Relaxed point defects in MgZn7O8 (P3m1)

Each is one defect in a periodic cell, named by the atoms that it adds and removes. Nearby atoms may have rearranged, and its site needn't be the most stable one. Unless it was free, the lattice is the bulk crystal's, which may come from another functional.

One Zn vacancy (Mg6O48Zn41, charge -2), relaxed in r2SCAN:
95
Lattice="0 0 10.3986 9.7165 5.6098 0 0 11.2196 0" pbc="T T T"
Zn 1.663 2.784 0.007
Zn 4.821 2.785 0.011
Zn 0.022 5.591 0.023
Mg 3.241 5.616 0.016
Zn 6.462 5.593 0.022
Mg 9.715 5.609 0.02
Zn 1.623 8.441 0.024
Zn 4.852 8.444 0.023
Zn 8.122 8.405 0.024
Mg 6.484 11.219 0.016
Zn 3.241 11.268 0.009
Zn 8.073 14.02 0.022
O 1.467 2.889 1.892
O 5.013 2.895 1.897
O 3.234 11.048 1.893
O 0.001 5.619 1.994
O 3.237 5.644 1.978
O 6.477 5.632 1.994
O 9.688 5.594 1.98
O 1.602 8.406 1.995
O 4.867 8.411 1.994
O 8.081 8.406 1.996
O 6.505 11.201 1.977
O 8.115 14.013 1.994
Zn 0.048 1.866 2.597
Zn 1.649 4.628 2.595
Zn 4.831 4.639 2.595
Zn 8.069 4.659 2.6
Zn 0.001 7.47 2.609
Zn 3.237 7.509 2.606
Zn 6.47 7.486 2.609
Zn 1.639 10.327 2.598
Zn 4.831 10.334 2.594
Zn 8.121 10.269 2.605
Zn 6.431 13.084 2.595
O 1.628 4.701 4.585
O 4.857 4.707 4.584
O 8.108 4.681 4.589
O 0.001 7.471 4.593
O 3.236 7.468 4.592
O 6.47 7.485 4.594
O 9.692 7.462 4.587
O 1.591 10.272 4.588
O 4.885 10.279 4.584
O 8.085 10.288 4.591
O 6.505 13.073 4.585
O 3.241 1.873 4.828
Zn 1.625 2.8 5.12
Zn 4.859 2.806 5.116
Zn 3.237 11.228 5.118
Mg 0.003 0.002 5.193
Zn 0.001 5.589 5.192
Mg 3.241 5.607 5.192
Zn 6.48 5.606 5.192
Zn 1.623 8.416 5.194
Zn 4.841 8.427 5.193
Zn 8.1 8.417 5.194
Mg 6.476 11.224 5.192
Zn 8.095 14.028 5.192
O 1.581 2.829 7.157
O 4.904 2.832 7.154
O 3.241 5.622 7.157
O 6.487 5.618 7.18
O 9.713 5.609 7.158
O 1.619 8.406 7.182
O 4.857 8.413 7.178
O 8.089 8.42 7.181
O 3.24 11.174 7.156
O 6.488 11.217 7.158
O 9.714 11.22 7.178
O 8.109 14.03 7.18
Zn 3.245 1.873 7.648
Zn 0.006 1.873 7.804
Zn 1.625 4.671 7.804
Zn 4.86 4.673 7.803
Zn 8.102 4.679 7.813
Zn 0.002 7.473 7.81
Zn 3.242 7.483 7.816
Zn 6.473 7.485 7.81
Zn 1.625 10.289 7.804
Zn 4.857 10.292 7.803
Zn 8.102 10.287 7.816
Zn 6.476 13.093 7.803
O 3.241 1.871 9.648
O 1.642 4.699 9.767
O 4.84 4.698 9.767
O 8.103 4.679 9.789
O 0 7.481 9.785
O 3.239 7.481 9.792
O 6.477 7.481 9.785
O 9.71 7.452 9.768
O 1.592 10.294 9.769
O 4.889 10.294 9.767
O 8.098 10.285 9.792
O 6.488 13.063 9.767

One Zn vacancy (Mg6O48Zn41, charge -1, atomic moments summing to 0.9 μB), relaxed in r2SCAN:
95
Lattice="0 0 10.3986 9.7165 5.6098 0 0 11.2196 0" pbc="T T T"
Zn 0.018 5.592 0.002
Mg 3.245 5.616 0.009
Zn 6.465 5.591 0.008
Mg 9.715 5.61 0.012
Zn 1.621 8.434 0.008
Zn 4.852 8.439 0.004
Zn 8.114 8.407 0.007
Mg 6.484 11.222 0.01
Zn 4.83 14.007 0.001
Zn 8.074 14.024 0.007
O 1.475 2.881 1.898
O 5.006 2.892 1.897
O 3.228 11.053 1.898
O 0.013 5.604 1.986
O 3.239 5.635 1.976
O 6.476 5.636 1.987
O 9.694 5.598 1.979
O 1.607 8.407 1.99
O 4.861 8.429 1.987
O 8.091 8.41 1.989
O 6.497 11.207 1.976
O 8.111 14.008 1.987
Zn 0.028 1.862 2.602
Zn 1.651 4.639 2.602
Zn 4.84 4.645 2.6
Zn 8.071 4.66 2.599
Zn 0.001 7.467 2.606
Zn 3.24 7.499 2.608
Zn 6.47 7.491 2.606
Zn 1.625 10.31 2.603
Zn 4.838 10.331 2.603
Zn 8.112 10.277 2.608
Zn 6.436 13.087 2.603
O 1.629 4.693 4.579
O 4.858 4.702 4.582
O 8.109 4.682 4.582
O 0.002 7.47 4.585
O 3.238 7.468 4.587
O 6.471 7.488 4.585
O 9.697 7.466 4.582
O 1.597 10.275 4.583
O 4.878 10.284 4.58
O 8.086 10.29 4.587
O 6.499 13.075 4.583
O 3.239 1.871 4.817
Zn 1.623 2.8 5.146
Zn 4.858 2.806 5.135
Zn 3.235 11.226 5.146
Mg 0.003 0.002 5.196
Zn 0.003 5.589 5.197
Mg 3.242 5.606 5.196
Zn 6.481 5.607 5.19
Zn 1.624 8.416 5.197
Zn 4.841 8.428 5.197
Zn 8.101 8.419 5.196
Mg 6.475 11.224 5.198
Zn 8.095 14.029 5.191
O 1.586 2.826 7.173
O 4.899 2.829 7.166
O 0 5.609 7.18
O 3.241 5.62 7.161
O 6.487 5.617 7.176
O 9.715 5.61 7.162
O 1.619 8.409 7.182
O 4.857 8.415 7.18
O 8.092 8.418 7.182
O 3.239 11.181 7.173
O 6.487 11.217 7.163
O 8.108 14.029 7.177
Zn 3.247 1.874 7.664
Zn 0.003 1.871 7.807
Zn 1.626 4.675 7.803
Zn 4.862 4.675 7.802
Zn 8.101 4.678 7.808
Zn 0 7.474 7.805
Zn 3.242 7.484 7.812
Zn 6.473 7.483 7.804
Zn 1.621 10.287 7.807
Zn 4.86 10.29 7.803
Zn 8.101 10.286 7.812
Zn 6.479 13.093 7.801
O 3.234 1.87 9.672
O 0.002 1.851 9.779
O 1.643 4.688 9.775
O 4.841 4.69 9.77
O 8.105 4.68 9.788
O 3.238 7.479 9.792
O 6.475 7.48 9.784
O 1.601 10.296 9.778
O 4.88 10.299 9.775
O 8.095 10.286 9.792
O 6.482 13.067 9.77
O 9.714 13.088 9.785
Zn 1.66 2.791 10.395
Zn 3.246 11.263 10.396

O in place of one Zn atom (Mg6O49Zn41, charge +2), loosely relaxed in r2SCAN:
96
Lattice="0 0 10.3986 9.7165 5.6098 0 0 11.2196 0" pbc="T T T"
Zn 1.669 2.775 0.048
Zn 3.251 11.221 0.017
Zn 4.859 14.01 0.031
O 3.252 11.048 1.939
O 0.024 5.59 1.968
O 3.257 5.636 1.961
O 6.487 5.623 1.969
O 1.614 8.396 1.966
O 4.878 8.421 1.964
O 8.121 8.407 1.971
O 6.511 11.198 1.961
O 8.098 14.002 1.968
O 5.004 14.1 1.958
O 9.705 16.807 1.964
O 1.593 2.825 2.071
Zn 1.66 4.737 2.614
Zn 4.861 4.698 2.589
Zn 9.68 7.426 2.615
Zn 0.004 7.465 2.575
Zn 3.251 7.504 2.597
Zn 6.492 7.486 2.585
Zn 1.608 10.27 2.574
Zn 4.894 10.288 2.591
Zn 8.124 10.272 2.611
Zn 6.491 13.051 2.59
Zn 8.083 15.867 2.596
O 3.086 1.954 2.895
O 3.119 1.94 4.214
O 1.634 4.719 4.587
O 4.826 4.714 4.57
O 8.089 4.673 4.574
O 3.234 7.49 4.575
O 6.477 7.483 4.564
O 9.691 7.451 4.586
O 1.576 10.296 4.559
O 4.885 10.296 4.57
O 8.1 10.285 4.588
O 6.47 13.059 4.572
O 9.708 13.097 4.56
Zn 1.405 2.934 5.236
Zn 5.01 2.915 5.183
Mg 3.235 5.646 5.23
Zn 6.481 5.617 5.189
Mg 9.689 5.596 5.219
Zn 1.612 8.412 5.186
Zn 4.859 8.403 5.191
Zn 8.075 8.421 5.215
Zn 3.226 11.033 5.179
Mg 6.493 11.21 5.214
Zn 9.698 11.246 5.209
Zn 8.097 14.028 5.188
O 4.84 2.797 7.112
O 3.238 11.241 7.109
O -0.001 0.004 7.183
O 1.626 2.803 7.152
O 0.012 5.609 7.188
O 3.234 5.612 7.193
O 6.469 5.603 7.169
O 1.618 8.428 7.167
O 4.86 8.424 7.17
O 8.108 8.406 7.193
O 6.479 11.22 7.173
O 8.09 14.02 7.168
Zn 0.004 1.863 7.835
Zn 1.621 4.679 7.84
Zn 4.855 4.669 7.813
Zn 0 7.486 7.803
Zn 3.237 7.493 7.808
Zn 6.474 7.475 7.8
Zn 1.621 10.291 7.808
Zn 4.858 10.291 7.799
Zn 8.101 10.284 7.808
Zn 3.241 13.089 7.784
Zn 6.472 13.088 7.807
Zn 8.092 15.89 7.805
O 0.046 1.865 9.817
O 1.655 4.637 9.819
O 4.85 4.654 9.78
O 0.007 7.47 9.782
O 3.25 7.477 9.779
O 6.484 7.479 9.781
O 1.629 10.301 9.776
O 4.87 10.305 9.769
O 8.1 10.284 9.779
O 3.261 13.075 9.757
O 6.468 13.079 9.774
O 8.106 15.896 9.779
Zn 0.017 5.584 10.38
Mg 3.256 5.618 10.39
Zn 6.477 5.595 10.382
Zn 1.635 8.42 10.381
Zn 4.864 8.435 10.373
Zn 8.116 8.417 10.381
Mg 0.002 11.209 10.39
Mg 6.496 11.217 10.387
Zn 8.09 14.022 10.379
